Relaxed structures: P-4m2 InGaSb2(001) [zincblende (100)] on P21/c TaON(11-1)

4 cells of InGaSb2(001) on 2 of TaON(11-1), with [1-10] along [101]; the film is strained by +4.6% and +0.4% in the plane and −2.5% along its normal. The learned potential PET-MAD placed the film on the substrate, for up to three pairs of terminations. DFT then relaxed up to 6 Å on each side of the interface, with the rest of the substrate held and the rest of the film rigid, and the same atoms of each slab alone.

The interface (16 Ga, 16 In, 48 N, 48 O, 32 Sb and 48 Ta atoms), relaxed in r2SCAN+rVV10:
208
Lattice="6.5438 0 0 -0.3362 12.6887 0 0 0 56" pbc="T T F"
O 4.089 2.143 6.982
O 0.649 8.487 6.982
N 1.186 1.317 7.28
N 5.754 4.385 7.324
N 4.29 7.661 7.28
N 2.314 10.729 7.324
O 5.665 0.135 7.738
Ta 5.869 2.36 7.749
O 2.225 6.479 7.738
Ta 2.429 8.705 7.749
O 2.901 4.214 8.031
Ta 4.271 5.789 7.992
O 6.005 10.558 8.031
Ta 0.831 12.133 7.992
Ta 2.66 2.187 8.327
Ta 0.931 5.063 8.296
Ta 5.764 8.532 8.327
Ta 4.035 11.407 8.296
N 3.007 0.143 8.762
N 6.111 6.487 8.762
N 0.81 3.153 8.999
N 3.914 9.498 8.999
O 4.774 2.341 9.348
O 1.334 8.686 9.348
O 3.967 6.031 9.923
O 0.528 12.375 9.923
N 1.282 5.365 10.312
N 4.386 11.709 10.312
N 2.562 2.02 10.497
N 5.666 8.365 10.497
Ta 5.969 6.264 10.802
Ta 2.529 12.609 10.802
Ta 1.175 3.397 11.043
O 5.7 4.272 11.013
Ta 4.279 9.741 11.043
O 2.26 10.617 11.013
Ta 4.399 2.723 11.27
Ta 0.959 9.067 11.27
O 6.407 1.862 11.355
O 2.967 8.206 11.355
Ta 2.67 6.247 11.542
Ta 5.774 12.591 11.542
N 3.019 4.136 11.798
N 6.123 10.48 11.798
N 4.255 0.787 12.026
N 0.815 7.132 12.026
O 1.554 0.071 12.357
O 4.658 6.415 12.357
O 0.877 3.72 13.03
O 3.981 10.065 13.03
N 4.733 3.007 13.364
N 1.293 9.351 13.364
N 2.523 6.002 13.594
N 5.626 12.346 13.594
Ta 2.867 3.895 13.851
Ta 5.971 10.239 13.851
Ta 4.587 1.079 14.125
O 2.597 1.918 14.082
Ta 1.147 7.424 14.125
O 5.701 8.262 14.082
Ta 1.284 0.358 14.327
Ta 4.388 6.702 14.327
O 6.378 5.863 14.369
O 2.938 12.207 14.369
Ta 6.108 3.886 14.6
Ta 2.668 10.23 14.6
N 6.453 1.779 14.857
N 3.013 8.124 14.857
N 4.243 4.774 15.088
N 0.803 11.119 15.088
O 1.554 4.061 15.422
O 4.658 10.405 15.422
O 4.317 1.366 16.094
O 0.877 7.71 16.094
N 1.629 0.652 16.428
N 4.733 6.997 16.428
N 5.963 3.648 16.659
N 2.523 9.992 16.659
Ta 6.307 1.541 16.916
Ta 2.867 7.885 16.916
O 2.597 5.908 17.147
O 5.701 12.252 17.147
Ta 4.587 5.069 17.189
Ta 1.147 11.414 17.189
O 3.274 3.509 17.434
Ta 1.284 4.348 17.392
O -0.166 9.853 17.434
Ta 4.388 10.692 17.392
Ta 3.004 1.532 17.665
Ta 6.108 7.876 17.665
N -0.091 5.769 17.922
N 3.013 12.114 17.922
N 1.139 2.42 18.153
N 4.243 8.765 18.153
O 4.994 1.707 18.487
O 1.554 8.051 18.487
O 4.317 5.356 19.159
O 0.877 11.701 19.159
N 1.616 4.657 19.476
N 4.726 10.993 19.505
N 2.852 1.273 19.72
N 5.959 7.638 19.732
Ta 6.303 5.534 19.963
Ta 2.859 11.873 19.978
Ta 1.47 2.705 20.208
O 6.008 3.571 20.17
O 2.581 9.909 20.206
Ta 4.576 9.06 20.281
O 0.158 1.149 20.491
Ta 4.695 2.025 20.463
O 3.272 7.505 20.5
Ta 1.276 8.357 20.473
Ta 3.004 5.506 20.711
Ta 6.117 11.859 20.737
N 3.303 3.412 20.958
N -0.105 9.756 21.011
N 4.58 0.061 21.227
N 1.153 6.404 21.214
O 4.985 5.733 21.566
O 1.561 12.07 21.61
O 1.137 3.017 22.136
O 4.261 9.39 22.25
N 4.995 2.321 22.507
N 1.627 8.598 22.552
N 2.858 5.228 22.743
N 5.949 11.617 22.781
Ta 3.137 3.199 23.1
Ta -0.227 9.542 23.118
Ta 4.887 0.348 23.204
Ta 1.48 6.656 23.216
O 2.917 1.179 23.398
O 6.063 7.53 23.403
Ta 4.7 5.973 23.502
O 0.154 5.202 23.586
Ta 1.223 12.316 23.567
Ta -0.033 3.073 23.719
Ta 3.005 9.393 23.871
O 3.307 11.616 23.865
N 0.08 1.09 24.079
N 3.265 7.322 24.084
N 1.212 10.421 24.212
N 4.608 4.059 24.328
O 1.745 3.299 24.487
O 4.981 9.64 24.614
Ga 4.576 4.163 26.323
Ga 4.793 10.458 26.339
Sb -0.142 5.972 26.802
Sb 2.743 8.979 26.906
Sb -0.113 12.361 26.902
Sb 2.949 2.301 27.028
In 4.619 7.387 28.513
In 1.445 4.208 28.559
In 4.882 1.052 28.652
In 1.237 10.619 28.672
Sb 6.416 2.677 30.322
Sb 3.024 5.831 30.252
Sb 6.182 8.972 30.284
Sb 2.906 12.158 30.317
Ga 1.527 1.062 31.709
Ga 4.715 4.234 31.709
Ga 1.359 7.406 31.709
Ga 4.547 10.578 31.709
Sb 3.118 2.65 33.177
Sb 6.306 5.823 33.177
Sb 2.95 8.995 33.177
Sb 6.138 12.167 33.177
In 4.795 1.063 34.814
In 1.439 4.235 34.814
In 4.627 7.407 34.814
In 1.271 10.579 34.814
Sb 6.391 2.648 36.504
Sb 3.035 5.82 36.504
Sb 6.222 8.992 36.504
Sb 2.866 12.165 36.504
Ga 1.527 1.062 37.936
Ga 4.715 4.234 37.936
Ga 1.359 7.406 37.936
Ga 4.547 10.578 37.936
Sb 3.118 2.65 39.404
Sb 6.306 5.823 39.404
Sb 2.95 8.995 39.404
Sb 6.138 12.167 39.404
In 4.795 1.063 41.041
In 1.439 4.235 41.041
In 4.627 7.407 41.041
In 1.271 10.579 41.041
Sb 6.391 2.648 42.731
Sb 3.035 5.82 42.731
Sb 6.222 8.992 42.731
Sb 2.866 12.165 42.731
Ga 1.527 1.062 44.163
Ga 4.715 4.234 44.163
Ga 1.359 7.406 44.163
Ga 4.547 10.578 44.163
Sb 3.124 2.652 45.615
Sb 6.301 5.827 45.617
Sb 2.956 8.996 45.615
Sb 6.133 12.171 45.617
In 4.793 1.064 47.284
In 1.438 4.234 47.262
In 4.625 7.408 47.284
In 1.27 10.578 47.262
Ga 1.518 1.057 49.022
Sb 6.25 2.796 49.04
Sb 3.169 5.67 49.04
Ga 1.35 7.402 49.022
Sb 6.082 9.14 49.04
Sb 3.001 12.014 49.04

The strained slab of P-4m2 InGaSb2(001) [zincblende (100)] alone (16 Ga, 16 In and 32 Sb atoms), relaxed in r2SCAN+rVV10:
64
Lattice="6.5438 0 0 -0.3362 12.6887 0 0 0 35.84" pbc="T T F"
Sb 2.874 2.478 6.821
Ga 4.645 4.254 6.827
Sb -0.129 6.03 6.823
Sb 2.706 8.822 6.822
Ga 4.477 10.598 6.827
Sb -0.297 12.374 6.823
In 4.726 1.079 8.573
In 1.371 4.251 8.562
In 4.558 7.424 8.574
In 1.202 10.595 8.562
Sb 6.324 2.665 10.27
Sb 2.962 5.834 10.27
Sb 6.155 9.009 10.27
Sb 2.794 12.178 10.27
Ga 1.453 1.075 11.685
Ga 4.641 4.247 11.685
Ga 1.285 7.419 11.685
Ga 4.473 10.591 11.685
Sb 3.044 2.664 13.153
Sb 6.232 5.836 13.153
Sb 2.876 9.008 13.153
Sb 6.064 12.18 13.153
In 4.721 1.076 14.79
In 1.365 4.248 14.79
In 4.553 7.42 14.79
In 1.197 10.592 14.79
Sb 6.317 2.661 16.48
Sb 2.961 5.833 16.48
Sb 6.149 9.006 16.48
Sb 2.793 12.178 16.48
Ga 1.453 1.075 17.912
Ga 4.641 4.247 17.912
Ga 1.285 7.419 17.912
Ga 4.473 10.591 17.912
Sb 3.044 2.664 19.38
Sb 6.232 5.836 19.38
Sb 2.876 9.008 19.38
Sb 6.064 12.18 19.38
In 4.721 1.076 21.017
In 1.365 4.248 21.017
In 4.553 7.42 21.017
In 1.197 10.592 21.017
Sb 6.317 2.661 22.707
Sb 2.961 5.833 22.707
Sb 6.149 9.006 22.707
Sb 2.793 12.178 22.707
Ga 1.453 1.075 24.139
Ga 4.641 4.247 24.139
Ga 1.285 7.419 24.139
Ga 4.473 10.591 24.139
Sb 3.05 2.665 25.591
Sb 6.227 5.84 25.593
Sb 2.882 9.009 25.591
Sb 6.059 12.184 25.593
In 1.364 4.247 27.238
In 1.196 10.591 27.238
In 4.719 1.077 27.26
In 4.551 7.422 27.26
Ga 1.444 1.07 28.998
Sb 6.176 2.809 29.016
Sb 3.095 5.683 29.017
Ga 1.276 7.415 28.998
Sb 6.008 9.153 29.016
Sb 2.927 12.028 29.017

The interface (16 Ga, 16 In, 48 N, 48 O, 32 Sb and 48 Ta atoms), relaxed in r2SCAN+rVV10:
208
Lattice="6.5438 0 0 -0.3362 12.6887 0 0 0 56" pbc="T T F"
O 4.089 2.143 7.109
O 0.649 8.487 7.109
N 1.186 1.317 7.407
N 4.29 7.661 7.407
N 5.754 4.385 7.451
N 2.314 10.729 7.451
O 5.665 0.135 7.865
Ta 5.869 2.36 7.876
O 2.225 6.479 7.865
Ta 2.429 8.705 7.876
Ta 4.271 5.789 8.119
Ta 0.831 12.133 8.119
O 2.901 4.214 8.158
O 6.005 10.558 8.158
Ta 0.931 5.063 8.422
Ta 4.035 11.407 8.422
Ta 2.66 2.187 8.454
Ta 5.764 8.532 8.454
N 3.007 0.143 8.888
N 6.111 6.487 8.888
N 0.81 3.153 9.126
N 3.914 9.498 9.126
O 4.774 2.341 9.474
O 1.334 8.686 9.474
O 3.967 6.031 10.05
O 0.528 12.375 10.05
N 1.282 5.365 10.439
N 4.386 11.709 10.439
N 2.562 2.02 10.624
N 5.666 8.365 10.624
Ta 5.969 6.264 10.929
Ta 2.529 12.609 10.929
O 5.7 4.272 11.139
O 2.26 10.617 11.139
Ta 1.175 3.397 11.17
Ta 4.279 9.741 11.17
Ta 4.399 2.723 11.396
Ta 0.959 9.067 11.396
O 6.407 1.862 11.482
O 2.967 8.206 11.482
Ta 2.67 6.247 11.669
Ta 5.774 12.591 11.669
N 3.019 4.136 11.925
N 6.123 10.48 11.925
N 4.255 0.787 12.152
N 0.815 7.132 12.152
O 1.554 0.071 12.484
O 4.658 6.415 12.484
O 0.877 3.72 13.156
O 3.981 10.065 13.156
N 4.733 3.007 13.49
N 1.293 9.351 13.49
N 2.523 6.002 13.721
N 5.626 12.346 13.721
Ta 2.867 3.895 13.978
Ta 5.971 10.239 13.978
O 2.597 1.918 14.208
O 5.701 8.262 14.208
Ta 4.587 1.079 14.252
Ta 1.147 7.424 14.252
Ta 1.284 0.358 14.453
O 6.378 5.863 14.496
Ta 4.388 6.702 14.453
O 2.938 12.207 14.496
Ta 6.108 3.886 14.727
Ta 2.668 10.23 14.727
N 6.453 1.779 14.984
N 3.013 8.124 14.984
N 4.243 4.774 15.214
N 0.803 11.119 15.214
O 1.554 4.061 15.549
O 4.658 10.405 15.549
O 4.317 1.366 16.221
O 0.877 7.71 16.221
N 1.629 0.652 16.555
N 4.733 6.997 16.555
N 5.963 3.648 16.786
N 2.523 9.992 16.786
Ta 6.307 1.541 17.043
Ta 2.867 7.885 17.043
Ta 4.587 5.069 17.316
O 2.597 5.908 17.273
Ta 1.147 11.414 17.316
O 5.701 12.252 17.273
Ta 1.284 4.348 17.518
Ta 4.388 10.692 17.518
O 3.274 3.509 17.561
O -0.166 9.853 17.561
Ta 3.004 1.532 17.792
Ta 6.108 7.876 17.792
N -0.091 5.769 18.049
N 3.013 12.114 18.049
N 1.139 2.42 18.279
N 4.243 8.765 18.279
O 4.994 1.707 18.613
O 1.554 8.051 18.613
O 4.317 5.356 19.286
O 0.877 11.701 19.286
N 1.623 4.648 19.627
N 4.724 11.004 19.601
N 5.957 7.621 19.848
N 2.855 1.294 19.861
Ta 6.306 5.53 20.097
Ta 2.866 11.877 20.089
O 6.017 3.565 20.318
Ta 4.576 9.053 20.335
O 2.568 9.914 20.279
Ta 1.47 2.716 20.407
O 0.171 1.161 20.638
Ta 4.711 2.019 20.605
O 3.271 7.498 20.628
Ta 1.259 8.373 20.591
Ta 6.113 11.85 20.836
Ta 3.011 5.511 20.853
N 3.327 3.415 21.143
N -0.13 9.762 21.089
N 4.593 0.057 21.341
N 1.143 6.405 21.35
O 5.018 5.721 21.725
O 1.563 12.062 21.702
O 4.229 9.427 22.255
O 1.132 3.077 22.368
N 1.583 8.673 22.629
N 5.061 2.262 22.681
N 2.85 5.285 22.897
N 5.975 11.604 22.874
Ta 6.264 9.575 23.232
Ta 4.911 0.324 23.335
Ta 3.208 3.231 23.262
Ta 1.48 6.711 23.327
O 2.946 1.199 23.5
O 6.025 7.555 23.46
Ta 4.691 6.009 23.649
Ta 1.276 12.324 23.639
Ta 3.085 9.429 23.842
O 3.277 11.581 23.788
Ta -0.077 2.986 24.011
O 0.26 5.398 24.176
N 3.223 7.433 24.206
N 0.137 0.983 24.264
N 4.69 4.126 24.305
N 1.203 10.414 24.426
O 4.873 9.645 24.611
O 1.858 3.284 24.715
In 1.342 4.591 26.421
In 0.983 10.772 26.685
Sb 3.204 0.046 27.056
Sb 5.917 2.773 27.093
Sb 3.117 6.46 27.301
Sb 5.748 8.853 27.385
Ga 1.315 1.373 28.568
Ga 4.448 4.527 28.667
Ga 4.335 10.859 28.669
Ga 1.158 7.687 28.841
Sb 2.869 2.929 30.149
Sb 5.943 12.479 30.122
Sb 6.073 6.04 30.202
Sb 2.749 9.328 30.218
In 4.574 1.346 31.796
In 1.218 4.518 31.796
In 4.406 7.69 31.796
In 1.05 10.862 31.796
Sb 6.169 2.931 33.487
Sb 2.813 6.103 33.487
Sb 6.001 9.275 33.487
Sb 2.645 12.447 33.487
Ga 1.306 1.345 34.918
Ga 4.494 4.517 34.918
Ga 1.138 7.689 34.918
Ga 4.326 10.861 34.918
Sb 2.897 2.933 36.386
Sb 6.085 6.106 36.386
Sb 2.729 9.278 36.386
Sb 5.916 12.45 36.386
In 4.574 1.346 38.023
In 1.218 4.518 38.023
In 4.406 7.69 38.023
In 1.05 10.862 38.023
Sb 6.169 2.931 39.713
Sb 2.813 6.103 39.713
Sb 6.001 9.275 39.713
Sb 2.645 12.447 39.713
Ga 1.306 1.345 41.145
Ga 4.494 4.517 41.145
Ga 1.138 7.689 41.145
Ga 4.326 10.861 41.145
Sb 2.897 2.933 42.613
Sb 6.085 6.106 42.613
Sb 2.729 9.278 42.613
Sb 5.916 12.45 42.613
In 4.574 1.346 44.25
In 1.218 4.518 44.25
In 4.406 7.69 44.25
In 1.05 10.862 44.25
Sb 6.158 2.916 45.933
Sb 2.823 6.122 45.932
Sb 5.99 9.26 45.933
Sb 2.655 12.466 45.932
Ga 1.301 1.345 47.411
Ga 4.487 4.513 47.394
Ga 1.133 7.689 47.411
Ga 4.319 10.858 47.394
In 4.56 1.333 48.944
Sb 2.623 3.209 48.939
Sb 6.354 5.826 48.937
In 4.392 7.677 48.944
Sb 2.455 9.553 48.939
Sb 6.186 12.17 48.937

The strained slab of P-4m2 InGaSb2(001) [zincblende (100)] alone (16 Ga, 16 In and 32 Sb atoms), relaxed in r2SCAN+rVV10:
64
Lattice="6.5438 0 0 -0.3362 12.6887 0 0 0 35.84" pbc="T T F"
In 1.177 4.575 6.823
In 1.009 10.918 6.824
Sb 3.229 0.126 7.083
Sb 5.835 2.68 7.084
Sb 3.062 6.47 7.083
Sb 5.666 9.024 7.085
Ga 1.258 1.402 8.615
Ga 4.447 4.573 8.605
Ga 1.09 7.746 8.615
Ga 4.277 10.918 8.606
Sb 2.845 2.998 10.114
Sb 6.047 6.149 10.115
Sb 2.677 9.342 10.115
Sb 5.879 12.493 10.115
In 4.527 1.399 11.734
In 1.171 4.571 11.734
In 4.359 7.743 11.734
In 1.003 10.915 11.734
Sb 6.123 2.984 13.425
Sb 2.767 6.156 13.425
Sb 5.955 9.328 13.425
Sb 2.599 12.5 13.425
Ga 1.26 1.397 14.856
Ga 4.447 4.57 14.856
Ga 1.091 7.742 14.856
Ga 4.279 10.914 14.856
Sb 2.85 2.986 16.324
Sb 6.038 6.158 16.324
Sb 2.682 9.331 16.324
Sb 5.87 12.503 16.324
In 4.527 1.399 17.961
In 1.171 4.571 17.961
In 4.359 7.743 17.961
In 1.003 10.915 17.961
Sb 6.123 2.984 19.651
Sb 2.767 6.156 19.651
Sb 5.955 9.328 19.651
Sb 2.599 12.5 19.651
Ga 1.26 1.397 21.083
Ga 4.447 4.57 21.083
Ga 1.091 7.742 21.083
Ga 4.279 10.914 21.083
Sb 2.85 2.986 22.551
Sb 6.038 6.158 22.551
Sb 2.682 9.331 22.551
Sb 5.87 12.503 22.551
In 4.527 1.399 24.188
In 1.171 4.571 24.188
In 4.359 7.743 24.188
In 1.003 10.915 24.188
Sb 6.112 2.968 25.872
Sb 2.777 6.174 25.87
Sb 5.943 9.313 25.872
Sb 2.609 12.519 25.87
Ga 1.255 1.398 27.349
Ga 4.441 4.566 27.332
Ga 1.087 7.742 27.349
Ga 4.273 10.911 27.332
In 4.514 1.386 28.882
Sb 2.576 3.262 28.877
Sb 6.308 5.879 28.875
In 4.346 7.73 28.882
Sb 2.408 9.606 28.877
Sb 6.14 12.223 28.875
